Relaxed crystal structures

BeCl2 (P42/nmc), relaxed in r2SCAN+rVV10:
{"group": "P4_2/nmc", "origin": 1, "cell": {"a": 3.32, "c": 10.503}, "sites": [["Be", "2a", 0, 0, 0], ["Cl", "4d", 0, 0.5, 0.1137]]}

BeBr2 (P42/nmc), relaxed in r2SCAN+rVV10:
{"group": "P4_2/nmc", "origin": 1, "cell": {"a": 3.554, "c": 11.239}, "sites": [["Be", "2a", 0, 0, 0], ["Br", "4d", 0, 0.5, 0.1166]]}

BeF2 (P42/nmc), relaxed in r2SCAN+rVV10:
{"group": "P4_2/nmc", "origin": 1, "cell": {"a": 2.697, "c": 7.569}, "sites": [["Be", "2a", 0, 0, 0], ["F", "4d", 0, 0.5, 0.1055]]}

BeF2 (Cmc21), relaxed in r2SCAN+rVV10:
{"group": "Cmc2_1", "cell": {"a": 2.67, "b": 9.72, "c": 4.687}, "sites": [["Be", "4a", 0, 0.091, 0], ["F", "4a", 0, 0.0411, 0.3133], ["F", "4a", 0, 0.3306, 0.4428]]}

BeCl2 (I41/acd), relaxed in r2SCAN+rVV10:
{"group": "I4_1/acd", "origin": 2, "cell": {"a": 10.476, "c": 18.056}, "sites": [["Be", "32g", 0.0931, 0.1251, 0.3112], ["Cl", "16d", 0, 0.25, 0.0057], ["Cl", "16e", 0.1969, 0, 0.25], ["Cl", "32g", 0.0304, 0.0267, 0.8757]]}

BeCl2 (I-42d), relaxed in r2SCAN+rVV10:
{"group": "I-42d", "cell": {"a": 5.163, "c": 8.996}, "sites": [["Be", "4a", 0, 0, 0], ["Cl", "8d", 0.2119, 0.25, 0.125]]}

BeCl2 (P42/nmc), relaxed in r2SCAN+rVV10:
{"group": "P4_2/nmc", "origin": 1, "cell": {"a": 6.727, "c": 10.609}, "sites": [["Be", "8g", 0, 0.2461, 0.1079], ["Cl", "4c", 0, 0, 0.2221], ["Cl", "4d", 0, 0.5, 0.215], ["Cl", "8f", 0.2476, 0.2476, 0]]}
